Relaxed point defects in Cs3Mo2N5 (I41)

Each is one defect in a periodic cell, named by the atoms that it adds and removes. Nearby atoms may have rearranged, and its site needn't be the most stable one. Unless it was free, the lattice is the bulk crystal's, which may come from another functional.

One N vacancy (Cs24Mo16N39, net moment 0.9 μB), relaxed in r2SCAN:
79
Lattice="-6.8113 -6.8113 -4.9533 -6.8113 -20.4338 -4.9533 -20.4338 -6.8113 4.9533" pbc="T T T"
N -13.861 -24.472 -8.343
Cs -16.706 -25.966 -7.916
Mo -11.973 -24.55 -7.943
N -11.387 -22.972 -7.053
Mo -9.878 -19.044 -6.887
N -18.246 -23.294 -6.014
N -16.574 -20.66 -5.896
N -9.024 -17.743 -5.777
N -10.93 -20.149 -5.724
Mo -29.957 -32.367 -5.527
Cs -14.802 -23.549 -5.534
Mo -16.318 -18.78 -5.486
Mo -11.02 -22.058 -5.417
Cs -12.487 -17.166 -5.401
Cs -20.285 -20.538 -4.906
Cs -23.409 -26.253 -4.789
Cs -9.601 -12.533 -4.785
N -17.856 -18.035 -4.675
N -31.446 -31.652 -4.599
N -23.129 -22.668 -4.612
N -9.441 -9.118 -4.606
Mo -18.839 -24.235 -4.537
Mo -8.162 -16.588 -4.525
N -12.372 -22.325 -4.365
N -14.969 -18.634 -4.401
N -20.389 -23.718 -3.68
N -20.693 -17.595 -3.495
N -9.404 -15.753 -3.347
N -6.589 -9.486 -3.314
Mo -22.161 -23.197 -3.091
Cs -23.521 -19.343 -3.085
Mo -18.833 -17.8 -3.057
N -11.931 -14.254 -2.997
Mo -8.494 -9.445 -2.984
Cs -16.886 -21.643 -2.941
N -25.599 -27.785 -2.771
N -29.114 -26.817 -2.734
Cs -13.366 -20.23 -2.587
N -15.218 -13.102 -2.642
Cs -6.827 -13.588 -2.525
Cs -26.245 -24.425 -2.32
Cs -14.758 -16.287 -2.317
Cs -12.662 -10.928 -2.301
N -23.006 -24.668 -2.247
N -18.634 -19.24 -2.102
N -18.188 -16.274 -2.116
Mo -10.663 -15.041 -2.121
N -9.086 -11.037 -2.131
N -22.081 -21.838 -2.014
Mo -16.569 -12.225 -2.006
N -4.895 -5.498 -1.981
N -8.795 -8.104 -1.935
N -17.728 -13.371 -0.988
N -23.272 -13.838 -0.885
N -15.965 -10.826 -0.855
N -25.067 -16.3 -0.758
Cs -21.654 -16.765 -0.597
Mo -17.883 -15.244 -0.552
Cs -19.194 -10.25 -0.597
N -27.666 -22.193 -0.401
N -14.329 -8.369 -0.363
Cs -6.92 -6.69 -0.258
N -26.868 -18.631 -0.228
Cs -20.527 -20.299 -0.118
Cs -27.251 -27.229 -0.038
Cs -24.458 -21.515 0.13
Cs -10.889 -7.949 0.2
N -21.695 -11.629 0.327
Mo -15.112 -9.706 0.438
Mo -25.913 -17.411 0.547
N -19.251 -15.443 0.496
N -10.79 -4.676 1.465
N -24.664 -18.234 1.739
N -16.387 -9.04 1.688
Cs -24.01 -14.847 2.001
Cs -20.435 -13.45 2.249
Cs -13.679 -6.681 2.449
Cs -21.545 -9.555 2.627
Mo -17.516 -8.213 2.989
